Relaxed surfaces of Y3BiO6 (R-3)

Miller indices refer to the conventional cell with roughly a = 9.8 Å, c = 11.6 Å. A slab's termination, or an adsorbate's site, needn't be the most stable one. Unless it was free, the lattice is the bulk crystal's, which may come from another functional.

A (14-50) slab (12 Bi, 72 O and 36 Y atoms), relaxed in r2SCAN with the first 40 atoms held:
120
Lattice="11.4816 0 0 3.8272 14.7947 0 0 0 25.2396" pbc="T T F"
O 9.236 3.294 11.311
O 6.073 5.004 11.401
Y 12.896 7.371 11.394
Y 6.24 9.767 11.527
O 12.266 11.669 11.503
O 3.043 3.018 11.566
O 10.697 7.594 11.642
Y 10.068 11.343 11.572
O 6.073 12.027 11.615
Bi 7.654 13.738 11.705
Bi 13.395 13.738 11.705
O 5.409 0.654 11.795
Y 1.414 1.339 11.837
O 12.266 5.087 11.767
O 8.439 9.663 11.844
O 10.697 1.013 11.906
Y 5.241 2.914 11.882
Y 10.068 5.31 12.015
O 5.409 7.677 12.009
O 13.727 9.387 12.099
O 9.236 12.805 13.141
Y 9.068 2.087 13.225
O 6.073 14.515 13.231
O 8.439 6.385 13.334
Y 2.413 4.483 13.357
Y 6.24 6.059 13.402
O 2.246 6.743 13.445
O 14.524 12.529 13.396
O 6.87 2.31 13.473
Bi 3.827 8.454 13.535
Bi 9.568 8.454 13.535
O 5.409 10.165 13.625
O 12.266 14.598 13.598
O 4.612 4.379 13.674
O 10.697 10.524 13.736
Y 12.896 10.85 13.668
Y 5.241 12.425 13.713
Y 6.24 0.026 13.845
O 1.582 2.393 13.839
O 9.9 4.104 13.929
O 6.254 13.509 7.804
O 2.732 2.587 7.97
Bi 11.39 9.723 7.965
O 10.824 13.615 8.005
O 10.899 0.306 8.133
Y 4.814 2.623 8.116
O 12.513 5.568 8.069
O 4.627 7.611 8.072
O 10.081 7.718 8.079
Y 10.419 5.604 8.186
Y 2.573 7.104 8.2
Bi 5.957 9.426 8.181
Y 8.39 13.007 8.183
Y 1.652 0.689 8.328
O 12.885 11.289 8.262
Y 13.022 13.512 8.294
O 4.681 0.457 8.439
O 9.449 3.573 8.43
O 4.508 4.587 8.919
O 7.135 11.184 8.935
O 12.875 8.669 9.152
Y 10.191 1.797 9.637
Bi 2.186 4.021 9.642
Y 5.31 12.494 9.565
O 6.895 8.258 9.67
O 10.327 10.098 9.673
O 4.639 10.186 9.734
Y 6.44 0.15 9.763
O 6.311 2.408 9.79
Bi 7.794 4.152 9.825
O 8.64 0.151 9.915
O 0.792 2.286 9.851
O 14.559 12.689 9.922
O 9.26 5.927 10.034
Y 5.195 6.512 10.029
Y 9.153 8.217 10.049
Y 13.829 10.615 10.143
O 3.019 6.611 10.194
O 9.22 12.945 10.218
O 5.807 14.576 10.312
O 5.675 7.616 14.927
O 4.635 0.787 15.045
O 13.743 9.247 15.021
Y 9.134 11.577 15.096
Y 2.459 0.885 15.21
O 9.875 1.47 15.205
Y 13.81 13.975 15.191
O 10.496 7.247 15.324
O 8.404 9.504 15.318
Bi 11.342 3.245 15.415
O 1.344 4.989 15.449
O 6.863 5.111 15.389
Y 12.696 7.248 15.476
O 6.843 12.006 15.506
Bi 5.468 3.376 15.598
Y 8.945 5.6 15.603
O 12.636 12.094 15.567
O 4.587 13.934 15.57
Y 6.171 9.698 15.674
O 10.089 13.523 16.088
O 3.146 2.811 16.321
O 4.346 11.009 16.305
O 9.687 3.824 16.81
O 2.974 6.94 16.801
Y 6.002 6.708 16.911
Y 9.942 8.68 16.945
Y 5.081 0.293 17.04
O 10.078 10.903 16.978
Y 8.716 1.793 17.054
Y 2.84 4.774 17.123
O 8.236 7.091 17.107
Y 3.092 9.185 17.056
Bi 5.524 12.766 17.059
O 6.623 1.83 17.171
O 12.139 8.577 17.234
O 12.882 14.474 17.16
O 6.855 14.581 17.167
O 4.923 4.81 17.27
Bi 11.573 12.469 17.275
O 5.227 8.683 17.436

A (10-11) slab (8 Bi, 48 O and 24 Y atoms), relaxed in r2SCAN:
80
Lattice="9.4794 0 0 0 9.6854 0 0 0 28.8459" pbc="T T F"
Bi 5.163 0.27 7.924
O 5.657 2.385 8.256
Y 3.694 3.327 8.32
O 0.938 7.752 8.413
Y 8.344 7.854 8.439
O 3.203 1.157 8.462
O 3.518 5.416 8.503
O 7.232 0.149 8.678
O 7.492 6.02 8.743
Y 2.702 7.248 9.352
Y 7.507 2.336 9.556
O 4.64 8.821 9.707
O 9.16 3.669 10.111
O 3.263 3.148 10.43
Y 3.229 0.884 10.697
Y 7.891 5.551 10.748
O 8.243 7.886 10.682
Bi 0.062 0.027 10.946
O 6.511 3.706 10.943
Bi 4.585 4.999 10.976
O 2.08 8.664 11.091
O 2.475 5.883 11.238
O 7.531 1.064 11.429
Y 6.274 8.778 11.397
Y 1.345 3.87 11.472
O 1.391 1.625 11.881
O 6.025 6.551 11.854
O 4.894 0.848 12.071
O 9.452 5.574 12.412
Y 6.315 2.455 12.75
Y 1.551 7.268 12.737
O 0.046 9.116 13.026
O 4.744 4.28 13.113
O 1.605 3.603 13.769
O 6.303 8.499 13.768
Y 0.624 1.48 13.99
O 8.174 2.824 14.007
Y 5.373 6.319 14.003
O 3.407 7.463 13.957
Bi 4.356 9.666 14.333
Bi 9.239 4.862 14.513
O 5.42 2.019 14.838
Y 8.221 8.209 14.843
Y 3.491 3.363 14.856
O 0.708 7.065 14.889
O 2.51 1.24 15.077
O 7.291 6.029 15.078
O 8.85 0.562 15.733
O 4.068 5.412 15.82
Y 7.279 2.387 16.096
Y 2.564 7.261 16.109
O 4.143 8.954 16.434
O 8.701 3.994 16.775
O 2.724 3.217 16.965
O 7.569 7.977 16.992
Y 2.77 0.973 17.374
O 6.063 3.778 17.417
Y 7.32 5.75 17.449
O 1.64 8.645 17.608
O 2.035 5.864 17.755
O 7.083 1.136 17.903
Bi 4.053 4.816 17.9
Bi 9.009 9.53 17.87
Y 0.886 3.959 18.149
Y 5.704 8.977 18.098
O 5.351 6.642 18.164
O 0.852 1.695 18.416
O 4.435 1.174 18.735
O 8.954 5.707 19.138
Y 6.087 2.507 19.29
Y 1.413 7.28 19.494
O 6.103 8.508 20.103
O 6.363 4.694 20.168
O 0.597 9.112 20.343
O 0.912 3.685 20.384
Y 5.251 6.674 20.407
O 3.177 6.776 20.433
Y 0.421 1.516 20.526
O 7.937 2.458 20.59
Bi 8.431 4.573 20.922

A (11-20) slab (20 Bi, 120 O and 60 Y atoms), relaxed in r2SCAN with the first 80 atoms held:
200
Lattice="9.4794 0 0 0.4165 13.5459 0 0 0 39.5136" pbc="T T F"
Y 1.967 5.089 14.958
Y 2.175 11.862 14.958
O 3.818 3.897 15.265
O 4.026 10.67 15.265
O 8.064 0.743 15.639
O 8.272 7.516 15.639
Y 8.65 2.956 15.868
Y 8.858 9.729 15.868
O 6.756 4.09 16.133
O 6.964 10.863 16.133
O 2.075 0.159 16.284
O 2.283 6.932 16.284
Y 6.43 6.404 16.426
Y 6.638 13.177 16.426
O 4.641 1.195 16.468
O 4.849 7.968 16.468
O 0.549 4.559 16.69
O 0.757 11.332 16.69
Bi 0 0 17.335
Bi 4.844 3.386 17.335
Bi 0.208 6.773 17.335
Bi 5.052 10.159 17.335
O 9.138 2.214 17.98
O 9.347 8.987 17.98
Y 3.258 0.369 18.245
O 5.047 5.578 18.203
Y 3.466 7.142 18.245
O 5.255 12.351 18.203
O 7.613 6.614 18.387
O 7.821 13.387 18.387
O 2.931 2.683 18.538
O 3.14 9.456 18.538
Y 1.037 3.817 18.803
Y 1.246 10.59 18.803
O 1.624 6.03 19.032
O 1.832 12.803 19.032
O 5.87 2.876 19.406
O 6.078 9.649 19.406
Y 7.721 1.684 19.713
Y 7.929 8.457 19.713
Y 6.706 5.089 19.801
Y 6.915 11.862 19.801
O 8.558 3.897 20.108
O 8.766 10.67 20.108
O 3.324 0.743 20.481
O 3.532 7.516 20.481
Y 3.911 2.956 20.71
Y 4.119 9.729 20.71
O 2.017 4.09 20.976
O 2.225 10.863 20.976
O 6.814 0.159 21.126
O 7.023 6.932 21.126
O 9.381 1.195 21.31
Y 1.69 6.404 21.269
O 9.589 7.968 21.31
Y 1.898 13.177 21.269
O 5.289 4.559 21.533
O 5.497 11.332 21.533
Bi 4.74 0 22.178
Bi 0.104 3.386 22.178
Bi 4.948 6.773 22.178
Bi 0.312 10.159 22.178
O 4.399 2.214 22.823
O 4.607 8.987 22.823
O 0.307 5.578 23.046
O 0.515 12.351 23.046
Y 7.998 0.369 23.088
Y 8.206 7.142 23.088
O 2.873 6.614 23.23
O 3.082 13.387 23.23
O 7.671 2.683 23.381
O 7.879 9.456 23.381
Y 5.777 3.817 23.646
Y 5.985 10.59 23.646
O 6.364 6.03 23.875
O 6.572 12.803 23.875
O 1.13 2.876 24.248
O 1.338 9.649 24.248
Y 2.981 1.684 24.555
Y 3.19 8.457 24.555
Bi 9.233 0.184 7.351
Bi 9.441 6.957 7.351
O 9.436 1.971 8.335
O 1.552 5.948 8.299
O 9.644 8.744 8.335
O 1.76 12.721 8.299
Y 3.176 0.475 8.824
O 2.963 2.674 8.811
O 8.075 6.426 8.755
Y 3.385 7.248 8.824
O 3.171 9.447 8.811
O 8.283 13.199 8.755
Y 1.168 3.794 9.096
Y 1.377 10.567 9.096
O 5.001 6.045 9.269
O 5.209 12.818 9.269
O 5.985 2.826 9.874
O 6.193 9.599 9.874
Y 7.76 1.619 10.036
Y 6.724 4.991 10.02
Y 7.968 8.392 10.036
Y 6.932 11.764 10.02
O 8.694 3.734 10.356
O 8.902 10.507 10.356
O 2.892 0.957 10.874
Y 3.991 3.075 10.858
O 3.1 7.73 10.874
Y 4.199 9.848 10.858
O 2.108 4.41 10.995
O 2.316 11.183 10.995
O 6.923 0.046 11.439
O 7.131 6.819 11.439
O 9.328 1.214 11.764
Y 1.634 6.437 11.819
O 9.537 7.987 11.764
Y 1.842 13.21 11.819
O 5.346 4.579 11.889
O 5.554 11.352 11.889
Bi 5.001 6.77 12.248
Bi 5.209 13.543 12.248
Bi 9.571 3.324 12.485
Bi 9.78 10.097 12.485
O 4.44 2.215 13.091
O 4.648 8.988 13.091
Y 7.944 0.365 13.43
Y 8.152 7.137 13.43
O 0.274 5.603 13.464
O 2.953 6.546 13.548
O 0.482 12.376 13.464
O 3.162 13.319 13.548
O 7.747 2.768 13.646
O 7.955 9.541 13.646
Y 5.736 3.845 13.932
Y 5.945 10.618 13.932
O 6.199 6.141 14.129
O 6.408 12.914 14.129
O 1.148 2.839 14.551
O 1.356 9.612 14.551
Y 3.048 1.661 14.824
Y 3.256 8.434 14.824
Y 1.928 5.114 24.686
Y 2.137 11.887 24.686
O 3.818 3.905 25.023
O 4.027 10.678 25.023
O 8.222 0.642 25.386
O 8.43 7.415 25.386
Y 8.695 2.951 25.574
Y 8.903 9.724 25.574
O 6.718 4.018 25.809
O 6.926 10.791 25.809
O 1.864 0.249 25.957
O 4.58 1.105 26.03
O 2.072 7.022 25.957
O 4.788 7.878 26.03
Y 6.393 6.371 26.082
Y 6.602 13.144 26.082
O 0.514 4.606 26.435
O 0.722 11.379 26.435
Bi 4.952 3.411 27.049
Bi 5.16 10.184 27.049
Bi 9.381 0.008 27.162
Bi 9.59 6.781 27.162
O 9.058 2.279 27.641
O 4.918 5.487 27.596
O 9.266 9.052 27.641
O 5.126 12.26 27.596
Y 3.254 0.36 27.765
Y 3.462 7.133 27.765
O 7.393 6.695 28.011
O 7.602 13.468 28.011
O 2.865 2.582 28.444
O 3.073 9.355 28.444
Y 1.056 3.731 28.627
Y 1.265 10.503 28.627
O 1.98 5.841 28.861
O 2.189 12.614 28.861
O 5.916 3.176 29.25
O 6.124 9.949 29.25
Y 7.52 1.68 29.411
Y 7.728 8.453 29.411
O 4.238 0.472 29.782
Y 6.056 5.614 29.754
O 4.446 7.245 29.782
Y 6.264 12.387 29.754
O 9.236 2.727 30.293
O 9.445 9.5 30.293
Y 3.94 2.675 30.408
Y 4.149 9.448 30.408
O 7.105 0.184 30.784
O 7.313 6.957 30.784
Y 2.891 6.05 30.858
Y 3.1 12.823 30.858
O 1.968 4.001 30.951
O 2.176 10.774 30.951
O 4.543 4.706 31.074
O 4.752 11.479 31.074
O 2.297 1.334 31.665
O 2.505 8.107 31.665
Bi 0.801 2.708 32.046
Bi 1.01 9.481 32.046

A (0001) slab (20 Bi, 120 O and 60 Y atoms), relaxed in r2SCAN with the first 78 atoms held:
200
Lattice="9.6854 0 0 0 16.7756 0 0 0 34.436" pbc="T T F"
O 8.634 4.24 13.723
O 1.697 5.357 13.723
O 9.04 7.179 13.723
O 3.791 12.628 13.723
O 6.54 13.745 13.723
O 4.198 15.567 13.723
Y 3.375 0.898 13.89
Y 7.22 2.474 13.89
Y 3.933 5.016 13.89
Y 8.218 9.286 13.89
Y 2.377 10.861 13.89
Y 8.776 13.404 13.89
O 7.615 0.193 14.52
O 1.202 1.696 14.52
O 5.71 6.498 14.52
O 2.773 8.581 14.52
O 6.045 10.084 14.52
O 0.868 14.886 14.52
Bi 0 5.592 15.304
Bi 4.843 13.98 15.304
O 3.64 1.1 16.089
O 6.913 2.603 16.089
O 3.975 4.685 16.089
O 8.483 9.488 16.089
O 2.07 10.991 16.089
O 8.818 13.073 16.089
Y 7.308 0.322 16.718
Y 1.468 1.898 16.718
Y 5.752 6.168 16.718
Y 2.465 8.71 16.718
Y 6.311 10.285 16.718
Y 0.909 14.556 16.718
O 0.645 4.005 16.886
O 7.989 5.827 16.886
O 1.052 6.944 16.886
O 5.488 12.393 16.886
O 3.146 14.215 16.886
O 5.895 15.332 16.886
Bi 4.843 2.796 17.218
Bi 0 11.184 17.218
O 9.04 1.587 17.55
O 3.791 7.036 17.55
O 6.54 8.153 17.55
O 4.198 9.975 17.55
O 8.634 15.424 17.55
O 1.697 16.541 17.55
Y 8.218 3.694 17.718
Y 2.377 5.269 17.718
Y 8.776 7.812 17.718
Y 3.375 12.082 17.718
Y 7.22 13.657 17.718
Y 3.933 16.2 17.718
O 5.71 0.906 18.347
O 2.773 2.989 18.347
O 6.045 4.492 18.347
O 0.868 9.294 18.347
O 7.615 11.377 18.347
O 1.202 12.88 18.347
Bi 0 0 19.132
Bi 4.843 8.388 19.132
O 8.483 3.896 19.916
O 2.07 5.399 19.916
O 8.818 7.481 19.916
O 3.64 12.283 19.916
O 6.913 13.786 19.916
O 3.975 15.869 19.916
Y 5.752 0.576 20.546
Y 2.465 3.118 20.546
Y 6.311 4.694 20.546
Y 0.909 8.964 20.546
Y 7.308 11.506 20.546
Y 1.468 13.081 20.546
O 7.989 0.235 20.713
O 1.052 1.352 20.713
O 5.488 6.801 20.713
O 3.146 8.623 20.713
O 5.895 9.74 20.713
O 0.645 15.189 20.713
Bi 9.669 0.022 7.47
O 8.026 0.195 8.715
O 0.959 1.325 8.735
O 0.643 15.29 8.717
O 8.512 4.041 8.795
O 1.919 5.345 8.761
O 8.96 7.345 8.782
O 3.742 12.5 8.851
O 6.658 13.791 8.871
O 4.088 15.686 8.87
O 5.533 6.713 9.086
O 3.056 8.628 9.092
O 5.946 9.813 9.063
Y 5.667 0.445 9.185
Y 2.41 3.271 9.194
Y 7.201 11.543 9.233
Y 1.61 13.057 9.181
Y 6.406 4.761 9.274
Y 0.905 8.851 9.272
O 3.706 1.45 9.693
O 9.112 12.862 9.701
Bi 0.002 5.641 9.841
O 1.678 10.951 9.838
O 6.528 2.432 9.856
O 4.232 4.343 9.919
Y 3.473 6.613 9.891
Y 7.082 8.095 9.895
O 8.617 9.9 9.928
Y 3.99 10.439 9.902
Y 8.751 2.232 10.004
Bi 4.842 13.923 9.986
Y 8.232 14.866 10.002
Y 2.35 16.467 10
O 1.006 3.235 10.757
O 7.422 5.785 10.819
O 1.318 7.454 10.816
O 5.86 11.903 10.829
O 2.265 14.281 10.761
O 6.351 16.031 10.767
Bi 4.825 2.764 11.502
Bi 9.678 11.213 11.486
O 8.75 1.842 12.235
O 3.701 6.687 12.225
O 6.881 8.241 12.221
O 3.95 10.229 12.211
O 8.558 15.042 12.21
O 2.073 16.685 12.209
Y 0.914 3.331 12.932
Y 7.278 5.961 12.937
Y 1.517 7.502 12.936
Y 2.414 14.305 12.945
Y 6.345 15.907 12.948
O 5.865 4.105 12.986
O 0.631 9.64 12.986
Y 5.75 11.703 12.959
O 5.476 1.219 13.131
O 3.168 3.036 13.076
O 8.022 11.416 13.09
O 1.055 12.522 13.135
Bi 4.841 8.385 13.305
Bi 0.001 0.005 13.353
Bi -0.001 5.587 21.083
Bi 4.844 13.982 21.131
O 4.21 4.373 21.305
O 8.631 9.846 21.301
O 1.664 10.951 21.346
O 6.517 2.556 21.36
O 3.82 1.487 21.45
Y 8.771 2.261 21.504
Y 3.341 6.461 21.488
Y 7.272 8.063 21.491
Y 3.936 10.664 21.477
O 9.055 12.728 21.45
Y 8.169 14.865 21.5
Y 2.408 16.406 21.499
O 0.936 3.75 22.201
O 7.613 5.683 22.227
O 1.127 7.326 22.226
O 5.735 12.138 22.225
O 2.805 14.126 22.214
O 5.985 15.68 22.211
Bi 4.86 2.827 22.934
Bi 0.007 11.154 22.95
O 3.825 10.464 23.607
O 8.367 14.913 23.62
O 2.264 16.583 23.617
O 8.679 2.357 23.679
O 3.335 6.337 23.669
O 7.42 8.087 23.675
Y 0.935 3.36 24.432
Y 7.335 5.9 24.436
Y 1.453 7.502 24.434
Bi 4.844 8.444 24.449
O 5.453 1.249 24.517
Y 5.696 11.929 24.534
O 1.068 12.468 24.508
Y 2.603 14.273 24.541
Y 6.212 15.754 24.545
O 3.158 3.16 24.58
O 8.007 11.416 24.598
Bi 9.683 16.726 24.594
O 5.979 4.142 24.743
O 0.574 9.506 24.735
Y 3.279 0.831 25.162
Y 7.276 2.321 25.242
Y 2.484 10.825 25.203
Y 8.78 13.517 25.164
Y 4.018 5.147 25.251
Y 8.075 9.31 25.255
O 6.629 13.739 25.344
O 4.152 15.654 25.35
O 3.74 12.555 25.373
O 1.173 1.551 25.641
O 5.597 6.682 25.566
O 3.028 8.577 25.565
O 5.943 9.867 25.585
O 7.766 0.247 25.675
O 8.727 4.267 25.701
O 1.659 5.397 25.721
O 9.042 7.078 25.719
O 0.725 15.023 25.654
Bi 0.017 5.57 26.966
